Relaxed structures from a DFT study of the etch step (*Ge)GeF3 + HF(g) → *GeH + GeF4(g) (HF breaking the last Ge-Ge back bond; once the site has reacted with 2 HF) on Si0.5Ge0.5(100)-(2×1), with one H on each dimer atom

They can include metastable forms and reference structures, such as a clean host or a free molecule. Learned potentials proposed many of the starting structures, and made any amorphous part.

A slab (F4Ge28H26Si28), relaxed in r2SCAN+rVV10 with the first 32 atoms held:
86
Lattice="11.0667 0 0 0 11.0667 0 0 0 25" pbc="T T F"
H 3.598 0.842 6.015
H 9.121 0.841 6.005
H 4.704 1.916 6.021
H 10.257 1.954 6.036
H 0.807 3.582 6.037
H 6.372 3.599 6.016
H 1.93 4.685 6.029
H 7.483 4.721 6.046
H 9.133 6.326 6.044
H 3.584 6.371 6
H 4.724 7.489 6.036
H 10.237 7.505 6.044
H 0.831 9.102 6.049
H 6.342 9.119 6.042
H 1.928 10.234 6.016
H 7.467 10.225 6.018
Ge 2.767 0 6.959
Ge 8.3 0 6.959
Si 0 2.767 6.959
Ge 5.533 2.767 6.959
Ge 2.767 5.533 6.959
Si 8.3 5.533 6.959
Si 0 8.3 6.959
Si 5.533 8.3 6.959
Si 1.383 1.383 8.343
Ge 6.917 1.383 8.343
Si 4.15 4.15 8.343
Ge 9.683 4.15 8.343
Si 1.383 6.917 8.343
Si 6.917 6.917 8.343
Ge 4.15 9.683 8.343
Ge 9.683 9.683 8.343
Si 5.545 0.002 9.717
Si 2.75 2.797 9.691
Si 0.045 5.512 9.704
Ge 5.523 5.534 9.723
Ge 2.752 8.277 9.741
Si 8.264 8.296 9.667
Ge 11.06 0.045 9.758
Ge 8.331 2.738 9.787
Ge 9.665 6.917 10.985
Si 1.401 9.712 11.048
Ge 4.173 1.417 11.061
Si 1.361 4.109 11.117
Si 6.951 4.183 11.057
Ge 6.895 9.648 11.113
Si 9.705 1.394 11.231
Ge 4.147 6.909 11.227
Si 2.76 0.005 12.357
Si 8.251 5.586 12.352
Ge 11.063 8.328 12.36
Ge 5.599 2.87 12.48
Si 0.038 2.753 12.572
Ge 2.708 5.458 12.606
Si 5.53 8.332 12.601
Ge 8.356 10.973 12.587
Si 1.444 1.276 13.833
Ge 9.664 4.298 13.772
Si 6.959 6.898 13.825
Si 4.032 9.735 13.808
Ge 6.753 1.234 13.9
Ge 1.262 6.949 13.914
Si 9.797 9.588 13.931
Ge 4.188 4.104 14.02
H 8.575 3.548 14.568
Si 4.885 0.383 15.136
Si 10.496 6.053 15.146
Ge 8.778 7.791 15.134
Ge 2.246 8.823 15.101
Si 0.528 10.565 15.091
Ge 3.219 2.169 15.177
Si 5.653 5.549 15.239
F 9.944 1.897 15.743
Ge 8.22 1.658 15.817
H 6.59 4.742 16.062
H 4.862 6.429 16.145
H 10.848 5.62 16.527
H 2.684 8.482 16.532
H 0.246 10.9 16.51
H 5.304 11.031 16.499
H 2.755 2.481 16.599
H 8.354 8.167 16.557
F 8.217 0.136 16.66
F 7.824 2.748 17.145
F 5.283 2.835 17.422
H 6.222 2.876 17.466

A slab (F4Ge28H26Si28), relaxed in r2SCAN+rVV10 with the first 32 atoms held:
86
Lattice="11.0667 0 0 0 11.0667 0 0 0 25" pbc="T T F"
H 3.598 0.842 6.015
H 9.121 0.841 6.005
H 4.704 1.916 6.021
H 10.257 1.954 6.036
H 0.807 3.582 6.037
H 6.372 3.599 6.016
H 1.93 4.685 6.029
H 7.483 4.721 6.046
H 9.133 6.326 6.044
H 3.584 6.371 6
H 4.724 7.489 6.036
H 10.237 7.505 6.044
H 0.831 9.102 6.049
H 6.342 9.119 6.042
H 1.928 10.234 6.016
H 7.467 10.225 6.018
Ge 2.767 0 6.959
Ge 8.3 0 6.959
Si 0 2.767 6.959
Ge 5.533 2.767 6.959
Ge 2.767 5.533 6.959
Si 8.3 5.533 6.959
Si 0 8.3 6.959
Si 5.533 8.3 6.959
Si 1.383 1.383 8.343
Ge 6.917 1.383 8.343
Si 4.15 4.15 8.343
Ge 9.683 4.15 8.343
Si 1.383 6.917 8.343
Si 6.917 6.917 8.343
Ge 4.15 9.683 8.343
Ge 9.683 9.683 8.343
Si 5.546 0.002 9.721
Si 2.757 2.794 9.68
Si 0.04 5.515 9.7
Ge 5.525 5.53 9.725
Ge 2.753 8.276 9.742
Si 8.258 8.308 9.673
Ge 11.057 0.042 9.759
Ge 8.332 2.735 9.789
Ge 9.656 6.921 10.982
Si 1.394 9.705 11.049
Ge 4.166 1.413 11.058
Si 1.376 4.113 11.09
Si 6.944 4.168 11.062
Ge 6.904 9.671 11.138
Si 9.707 1.393 11.235
Ge 4.152 6.909 11.227
Si 8.247 5.578 12.346
Ge 11.056 8.321 12.363
Si 2.758 11.063 12.352
Si 0.077 2.745 12.535
Ge 5.591 2.851 12.486
Ge 2.702 5.455 12.594
Si 5.543 8.324 12.602
Ge 8.358 11.006 12.637
Ge 9.719 4.296 13.708
Si 1.446 1.266 13.834
Si 6.954 6.872 13.84
Si 4.032 9.723 13.794
Ge 1.257 6.939 13.914
Si 9.796 9.579 13.939
Ge 6.743 1.265 13.964
Ge 4.172 4.096 14.006
H 8.639 3.433 14.393
Si 4.868 0.363 15.14
Si 10.496 6.025 15.15
Ge 8.78 7.767 15.136
Ge 2.247 8.817 15.092
Si 0.528 10.555 15.094
Ge 3.215 2.162 15.181
Si 5.517 5.637 15.244
F 9.766 1.636 15.756
Ge 8.086 2.085 15.866
H 4.598 6.63 15.871
H 6.269 4.94 16.313
H 10.849 5.577 16.523
H 2.689 8.481 16.523
H 0.271 10.883 16.519
H 5.247 10.957 16.497
H 2.768 2.486 16.607
H 8.363 8.141 16.563
F 8.17 3.571 16.748
F 7.63 1.074 17.252
F 5.463 2.418 17.59
H 6.213 1.873 17.744

A slab (F4Ge28H26Si28), relaxed in r2SCAN+rVV10 with the first 32 atoms held:
86
Lattice="11.0667 0 0 0 11.0667 0 0 0 25" pbc="T T F"
H 3.598 0.842 6.015
H 9.121 0.841 6.005
H 4.704 1.916 6.021
H 10.257 1.954 6.036
H 0.807 3.582 6.037
H 6.372 3.599 6.016
H 1.93 4.685 6.029
H 7.483 4.721 6.046
H 9.133 6.326 6.044
H 3.584 6.371 6
H 4.724 7.489 6.036
H 10.237 7.505 6.044
H 0.831 9.102 6.049
H 6.342 9.119 6.042
H 1.928 10.234 6.016
H 7.467 10.225 6.018
Ge 2.767 0 6.959
Ge 8.3 0 6.959
Si 0 2.767 6.959
Ge 5.533 2.767 6.959
Ge 2.767 5.533 6.959
Si 8.3 5.533 6.959
Si 0 8.3 6.959
Si 5.533 8.3 6.959
Si 1.383 1.383 8.343
Ge 6.917 1.383 8.343
Si 4.15 4.15 8.343
Ge 9.683 4.15 8.343
Si 1.383 6.917 8.343
Si 6.917 6.917 8.343
Ge 4.15 9.683 8.343
Ge 9.683 9.683 8.343
Si 5.546 0.002 9.721
Si 2.757 2.794 9.68
Si 0.04 5.516 9.7
Ge 5.525 5.529 9.725
Ge 2.753 8.275 9.742
Si 8.258 8.308 9.674
Ge 11.057 0.042 9.759
Ge 8.331 2.735 9.788
Ge 9.655 6.92 10.983
Si 1.394 9.705 11.049
Ge 4.166 1.414 11.058
Si 1.378 4.114 11.089
Si 6.944 4.167 11.062
Ge 6.903 9.672 11.138
Si 9.707 1.393 11.234
Ge 4.152 6.909 11.227
Si 8.247 5.577 12.347
Ge 11.056 8.321 12.363
Si 2.757 11.063 12.352
Si 0.079 2.746 12.532
Ge 5.591 2.85 12.486
Ge 2.702 5.455 12.594
Si 5.544 8.324 12.602
Ge 8.357 11.007 12.638
Ge 9.721 4.295 13.707
Si 1.445 1.267 13.833
Si 6.954 6.871 13.841
Si 4.032 9.723 13.794
Ge 1.257 6.939 13.914
Si 9.795 9.578 13.939
Ge 6.742 1.265 13.966
Ge 4.172 4.096 14.007
H 8.646 3.422 14.386
Si 4.866 0.364 15.142
Ge 8.78 7.766 15.136
Ge 2.246 8.818 15.092
Si 0.526 10.556 15.093
Ge 3.213 2.162 15.181
Si 5.508 5.646 15.244
Si 10.496 6.024 15.151
F 9.757 1.635 15.775
H 4.58 6.645 15.849
Ge 8.08 2.097 15.867
H 6.248 4.963 16.331
H 10.849 5.577 16.525
H 2.686 8.483 16.524
H 0.271 10.883 16.518
H 5.245 10.96 16.499
H 2.761 2.486 16.606
H 8.363 8.144 16.563
F 8.166 3.593 16.733
F 7.609 1.105 17.263
F 5.444 2.447 17.566
H 6.193 1.903 17.729

A slab (F4Ge28H26Si28), relaxed in r2SCAN+rVV10 with the first 32 atoms held:
86
Lattice="11.0667 0 0 0 11.0667 0 0 0 25" pbc="T T F"
H 3.598 0.842 6.015
H 9.121 0.841 6.005
H 4.704 1.916 6.021
H 10.257 1.954 6.036
H 0.807 3.582 6.037
H 6.372 3.599 6.016
H 1.93 4.685 6.029
H 7.483 4.721 6.046
H 9.133 6.326 6.044
H 3.584 6.371 6
H 4.724 7.489 6.036
H 10.237 7.505 6.044
H 0.831 9.102 6.049
H 6.342 9.119 6.042
H 1.928 10.234 6.016
H 7.467 10.225 6.018
Ge 2.767 0 6.959
Ge 8.3 0 6.959
Si 0 2.767 6.959
Ge 5.533 2.767 6.959
Ge 2.767 5.533 6.959
Si 8.3 5.533 6.959
Si 0 8.3 6.959
Si 5.533 8.3 6.959
Si 1.383 1.383 8.343
Ge 6.917 1.383 8.343
Si 4.15 4.15 8.343
Ge 9.683 4.15 8.343
Si 1.383 6.917 8.343
Si 6.917 6.917 8.343
Ge 4.15 9.683 8.343
Ge 9.683 9.683 8.343
Si 5.546 0.002 9.721
Si 2.757 2.794 9.681
Si 0.04 5.515 9.7
Ge 5.525 5.53 9.725
Ge 2.753 8.276 9.742
Si 8.259 8.308 9.673
Ge 11.057 0.043 9.759
Ge 8.332 2.735 9.789
Ge 9.657 6.921 10.982
Si 1.394 9.706 11.049
Ge 4.167 1.414 11.058
Si 1.374 4.112 11.092
Si 6.945 4.169 11.061
Ge 6.903 9.67 11.136
Si 9.707 1.392 11.235
Ge 4.152 6.909 11.226
Si 8.249 5.579 12.345
Ge 11.057 8.322 12.363
Si 2.758 11.064 12.352
Si 0.074 2.745 12.538
Ge 5.592 2.852 12.485
Ge 2.701 5.456 12.593
Si 5.543 8.324 12.601
Ge 8.357 11.004 12.635
Ge 9.716 4.298 13.712
Si 1.446 1.266 13.835
Si 6.955 6.873 13.839
Si 4.033 9.724 13.792
Ge 1.259 6.94 13.914
Si 9.797 9.579 13.94
Ge 6.745 1.265 13.962
Ge 4.172 4.098 14.005
H 8.631 3.45 14.408
Si 4.87 0.363 15.139
Si 10.498 6.027 15.149
Ge 8.781 7.767 15.136
Ge 2.249 8.817 15.092
Si 0.529 10.555 15.096
Ge 3.216 2.162 15.179
Si 5.527 5.63 15.243
F 9.787 1.646 15.73
Ge 8.1 2.065 15.863
H 4.617 6.617 15.893
H 6.289 4.917 16.295
H 10.85 5.58 16.523
H 2.692 8.48 16.523
H 0.271 10.88 16.521
H 5.247 10.955 16.495
H 2.772 2.488 16.606
H 8.362 8.141 16.563
F 8.169 3.534 16.775
F 7.675 1.016 17.23
F 5.501 2.341 17.64
H 6.257 1.801 17.773

A slab (Ge27H26Si28), relaxed in r2SCAN+rVV10 with the first 32 atoms held:
81
Lattice="11.0667 0 0 0 11.0667 0 0 0 25" pbc="T T F"
H 3.598 0.842 6.015
H 9.121 0.841 6.005
H 4.704 1.916 6.021
H 10.257 1.954 6.036
H 0.807 3.582 6.037
H 6.372 3.599 6.016
H 1.93 4.685 6.029
H 7.483 4.721 6.046
H 9.133 6.326 6.044
H 3.584 6.371 6
H 4.724 7.489 6.036
H 10.237 7.505 6.044
H 0.831 9.102 6.049
H 6.342 9.119 6.042
H 1.928 10.234 6.016
H 7.467 10.225 6.018
Ge 2.767 0 6.959
Ge 8.3 0 6.959
Si 0 2.767 6.959
Ge 5.533 2.767 6.959
Ge 2.767 5.533 6.959
Si 8.3 5.533 6.959
Si 0 8.3 6.959
Si 5.533 8.3 6.959
Si 1.383 1.383 8.343
Ge 6.917 1.383 8.343
Si 4.15 4.15 8.343
Ge 9.683 4.15 8.343
Si 1.383 6.917 8.343
Si 6.917 6.917 8.343
Ge 4.15 9.683 8.343
Ge 9.683 9.683 8.343
Si 2.744 2.799 9.675
Si 0.038 5.517 9.703
Ge 5.532 5.533 9.724
Ge 2.754 8.278 9.738
Si 8.263 8.288 9.689
Si 5.545 11.061 9.715
Ge 11.058 0.051 9.757
Ge 8.333 2.74 9.787
Ge 4.148 1.409 11.026
Ge 9.644 6.878 11.021
Si 1.393 9.706 11.041
Si 1.375 4.128 11.098
Si 6.937 4.162 11.063
Ge 6.907 9.667 11.136
Si 9.711 1.403 11.233
Ge 4.16 6.92 11.22
Si 2.765 11.061 12.344
Ge 5.577 2.811 12.433
Si 8.246 5.512 12.413
Ge 11.052 8.327 12.35
Si 0.066 2.776 12.546
Ge 2.711 5.483 12.592
Si 5.54 8.329 12.613
Ge 8.33 11.035 12.612
Si 1.456 1.29 13.805
Ge 9.723 4.262 13.836
Si 6.963 6.877 13.848
Si 4.053 9.759 13.819
Ge 6.788 1.33 13.935
Ge 1.29 6.996 13.908
Si 9.779 9.608 13.895
Ge 4.193 4.099 13.957
H 8.891 3.395 14.787
H 7.584 2.163 14.946
Si 4.939 0.416 15.109
Ge 3.241 2.176 15.143
Si 10.545 6.083 15.132
Ge 8.799 7.795 15.116
Ge 2.251 8.874 15.109
Si 0.502 10.597 15.054
Si 5.638 5.513 15.232
H 6.521 4.662 16.081
H 4.827 6.374 16.141
H 0.159 11.008 16.448
H 5.298 0.004 16.497
H 10.888 5.682 16.527
H 8.388 8.174 16.547
H 2.803 2.505 16.579
H 2.656 8.536 16.553
